Relaxed structures: Pnma Na2S5(110) on Fm-3m Na2O(110)

1 cell of Na2S5(110) on 4 of Na2O(110), with [001] along [001]; the film is strained by −4.9% and −5.0% in the plane and +5.0% along its normal. The learned potential PET-MAD placed the film on the substrate, for up to three pairs of terminations. DFT then relaxed up to 6 Å on each side of the interface, with the rest of the substrate held and the rest of the film rigid, and the same atoms of each slab alone.

The interface (104 Na, 40 O and 60 S atoms), relaxed in r2SCAN+rVV10:
204
Lattice="0 5.461 0 -15.446 0 0 0 0 56" pbc="T T F"
Na -15.443 1.464 7.469
Na -11.582 1.464 7.469
Na -7.72 1.464 7.469
Na -3.859 1.464 7.469
Na -15.444 3.99 7.472
Na -11.583 3.99 7.472
Na -7.721 3.99 7.472
Na -3.86 3.99 7.472
O -13.514 2.729 7.624
O -9.652 2.729 7.624
O -5.79 2.729 7.624
O -1.929 2.729 7.624
Na -13.514 1.36 9.445
Na -9.653 1.36 9.445
Na -5.791 1.36 9.445
Na -1.93 1.36 9.445
Na -13.515 4.098 9.444
Na -9.654 4.098 9.444
Na -5.792 4.098 9.444
Na -1.931 4.098 9.444
O -11.585 5.46 9.36
O -7.723 5.46 9.36
O -3.861 5.46 9.36
O 0 5.46 9.36
Na -11.584 1.367 11.355
Na -7.723 1.367 11.355
Na -3.861 1.367 11.355
Na 0 1.367 11.355
O -13.514 2.73 11.373
O -9.652 2.73 11.373
O -5.791 2.73 11.373
O -1.929 2.73 11.373
Na -11.585 4.093 11.355
Na -7.723 4.093 11.355
Na -3.862 4.093 11.355
Na 0 4.093 11.355
O -11.585 0 13.275
O -7.723 0 13.275
O -3.862 0 13.275
O 0 0 13.275
Na -13.515 1.365 13.275
Na -9.654 1.365 13.275
Na -5.792 1.365 13.275
Na -1.931 1.365 13.275
Na -13.515 4.096 13.275
Na -9.654 4.096 13.275
Na -5.792 4.096 13.275
Na -1.931 4.096 13.275
Na -11.585 1.365 15.205
Na -7.723 1.365 15.205
Na -3.862 1.365 15.205
Na 0 1.365 15.205
O -13.515 2.731 15.205
O -9.654 2.731 15.205
O -5.792 2.731 15.205
O -1.931 2.731 15.205
Na -11.585 4.096 15.205
Na -7.723 4.096 15.205
Na -3.862 4.096 15.205
Na 0 4.096 15.205
O -11.585 0 17.136
O -7.723 0 17.136
O -3.862 0 17.136
O 0 0 17.136
Na -13.515 1.365 17.136
Na -9.654 1.365 17.136
Na -5.792 1.365 17.136
Na -1.931 1.365 17.136
Na -13.515 4.096 17.136
Na -9.654 4.096 17.136
Na -5.792 4.096 17.136
Na -1.931 4.096 17.136
Na -11.585 1.365 19.067
Na -7.723 1.365 19.067
Na -3.862 1.365 19.067
Na 0 1.365 19.067
O -13.515 2.731 19.067
O -9.654 2.731 19.067
O -5.792 2.731 19.067
O -1.931 2.731 19.067
Na -11.585 4.096 19.067
Na -7.723 4.096 19.067
Na -3.862 4.096 19.067
Na 0 4.096 19.067
O -3.844 0.002 20.933
Na -13.493 1.334 20.995
Na -5.776 1.349 20.97
Na -9.676 1.352 21.039
Na -1.907 1.351 20.957
Na -13.512 4.066 20.992
Na -5.804 4.093 20.997
Na -1.846 4.09 21.02
O -7.728 5.449 21.023
O -15.428 5.452 20.977
Na -9.687 4.079 21.088
O -11.578 5.445 21.078
Na -0.027 1.346 22.843
Na -3.791 1.41 22.811
Na -3.796 4.095 22.799
Na -7.657 1.335 22.891
O -13.529 2.672 22.868
O -5.766 2.709 22.931
Na -11.614 1.408 23.037
O -1.868 2.754 22.983
Na -7.708 4.05 22.991
O -9.626 2.707 23.079
Na -15.28 4.122 23.051
Na -11.75 4.085 23.112
O -3.776 0.026 24.539
O 0.001 0.081 24.846
Na -5.667 1.22 24.755
Na -5.559 4.112 24.807
Na -1.919 4.246 24.821
O -11.391 0.012 24.924
Na -9.362 1.262 24.869
Na -1.955 1.312 24.879
Na -13.962 1.806 24.908
O -7.621 5.346 24.875
Na -9.684 3.977 25.084
S -11.643 1.22 26.132
Na -13.657 4.759 26.094
Na -7.367 5.056 27.039
S -5.278 2.496 27.2
S -4.671 4.403 27.659
S -8.599 2.745 28.224
S -6.739 1.845 28.523
S -12.371 3.441 28.541
Na -10.882 0.405 28.752
Na -2.396 3.674 29.053
S -13.815 4.795 29.133
S -8.604 4.387 29.485
S -0.37 2.226 29.992
Na -5.867 4.647 30.244
S -3.975 1.444 30.302
S -14.905 3.94 30.697
Na -13.225 1.738 30.866
S -3.141 5.222 31.135
S -10.576 1.517 31.439
S -5.14 2.353 31.743
S -6.954 1.351 31.792
Na -0.827 0.581 32.296
Na -8.754 3.437 32.295
S -10.396 0.113 32.939
S -12.182 4.531 33.146
S -6.777 5.245 33.105
S -14.217 1.665 33.71
S -2.346 2.724 33.686
Na -4.122 4.942 33.677
S -1.459 4.369 34.533
S -13.308 0.056 34.586
Na -11.499 2.2 34.57
S -3.478 1.805 35.145
S -8.873 2.507 35.12
S -5.289 2.814 35.231
Na -6.998 0.663 35.877
Na -14.721 3.387 35.887
S -8.704 3.981 36.537
S -10.52 4.987 36.639
S -5.128 4.277 36.658
S -0.698 1.263 37.172
S -12.534 2.421 37.245
Na -2.501 4.578 37.21
S -15.219 5.124 38.05
Na -9.857 1.848 38.093
S -11.638 4.056 38.098
S -1.805 2.248 38.625
S -7.199 1.522 38.653
S -3.629 1.3 38.763
Na -13.045 0.661 39.404
Na -5.324 3.392 39.404
S -7.012 0.031 40.056
S -3.425 5.245 40.14
S -8.83 4.531 40.182
S -10.865 1.665 40.745
S -14.44 2.724 40.722
Na -0.77 4.942 40.712
S -9.956 0.056 41.622
Na -8.147 2.2 41.606
S -13.553 4.369 41.568
S -0.126 1.805 42.181
S -5.521 2.507 42.156
S -1.937 2.814 42.267
Na -3.666 0.673 42.908
Na -11.395 3.375 42.88
S -5.359 3.984 43.578
S -1.715 4.363 43.595
S -7.165 5.018 43.666
S -9.205 2.459 44.249
S -12.775 1.278 44.277
Na -14.532 4.53 44.333
S -11.868 5.07 45.029
S -8.363 4.129 45.099
Na -6.582 1.887 45.175
S -0.303 1.228 45.838
S -3.923 1.449 45.823
S -13.889 2.181 45.781
Na -2.001 3.416 46.151
Na -9.945 0.855 46.373
S -5.701 4.462 47.196
S -0.29 5.241 47.25
S -3.807 5.383 47.213
S -7.77 1.59 47.849
Na -5.144 2.022 48.371
S -6.974 5.312 48.607

The strained slab of Pnma Na2S5(110) alone (24 Na and 60 S atoms), relaxed in r2SCAN+rVV10:
84
Lattice="0 5.461 0 -15.446 0 0 0 0 35.84" pbc="T T F"
S -5.371 2.531 6.925
Na -7.202 4.723 7.122
S -4.569 4.264 7.701
S -6.616 1.664 8.333
S -11.968 2.495 8.328
S -8.51 2.592 8.335
Na -2.347 3.568 9.176
Na -10.333 0.64 9.452
S -8.384 4.138 9.703
S -11.994 3.898 9.804
S -13.832 4.886 9.815
Na -5.725 4.577 10.348
S -3.952 1.368 10.462
S -0.435 2.282 10.5
Na -13.218 1.76 11.27
S -14.991 3.966 11.271
S -3.129 5.147 11.315
S -6.963 1.221 11.94
S -5.162 2.264 11.87
S -10.579 1.566 12.029
Na -8.642 3.359 12.645
Na -0.92 0.595 12.667
S -10.38 5.451 13.348
S -12.222 4.519 13.436
S -6.817 5.232 13.394
S -14.257 1.653 13.999
S -2.385 2.711 13.976
Na -4.162 4.93 13.966
S -1.498 4.357 14.822
S -13.348 0.044 14.876
Na -11.539 2.188 14.86
S -3.518 1.793 15.435
S -8.913 2.495 15.41
S -5.329 2.802 15.521
Na -7.037 0.651 16.167
Na -14.76 3.374 16.177
S -8.744 3.969 16.826
S -5.168 4.265 16.947
S -10.56 4.975 16.928
S -0.737 1.25 17.461
S -12.573 2.408 17.535
Na -2.541 4.565 17.5
S -15.259 5.111 18.339
Na -9.896 1.835 18.383
S -11.678 4.043 18.387
S -7.239 1.51 18.942
S -1.844 2.235 18.915
S -3.668 1.288 19.052
Na -13.085 0.649 19.693
Na -5.363 3.38 19.693
S -7.052 0.019 20.346
S -3.465 5.232 20.43
S -8.87 4.519 20.471
S -10.905 1.653 21.035
S -14.479 2.711 21.011
Na -0.81 4.93 21.002
S -9.996 0.044 21.912
Na -8.187 2.188 21.896
S -13.592 4.357 21.858
S -5.561 2.495 22.446
S -0.166 1.793 22.471
S -1.976 2.802 22.556
Na -3.705 0.66 23.198
Na -11.435 3.362 23.169
S -5.398 3.972 23.868
S -1.754 4.351 23.885
S -7.204 5.006 23.955
S -9.244 2.447 24.539
S -12.815 1.265 24.566
Na -14.572 4.518 24.623
S -11.907 5.058 25.319
S -8.402 4.117 25.388
Na -6.621 1.875 25.464
S -0.343 1.216 26.127
S -3.963 1.436 26.113
S -13.928 2.168 26.07
Na -2.041 3.404 26.441
Na -9.985 0.843 26.663
S -5.74 4.45 27.485
S -0.33 5.228 27.539
S -3.846 5.371 27.502
S -7.81 1.578 28.139
Na -5.184 2.01 28.66
S -7.014 5.3 28.896
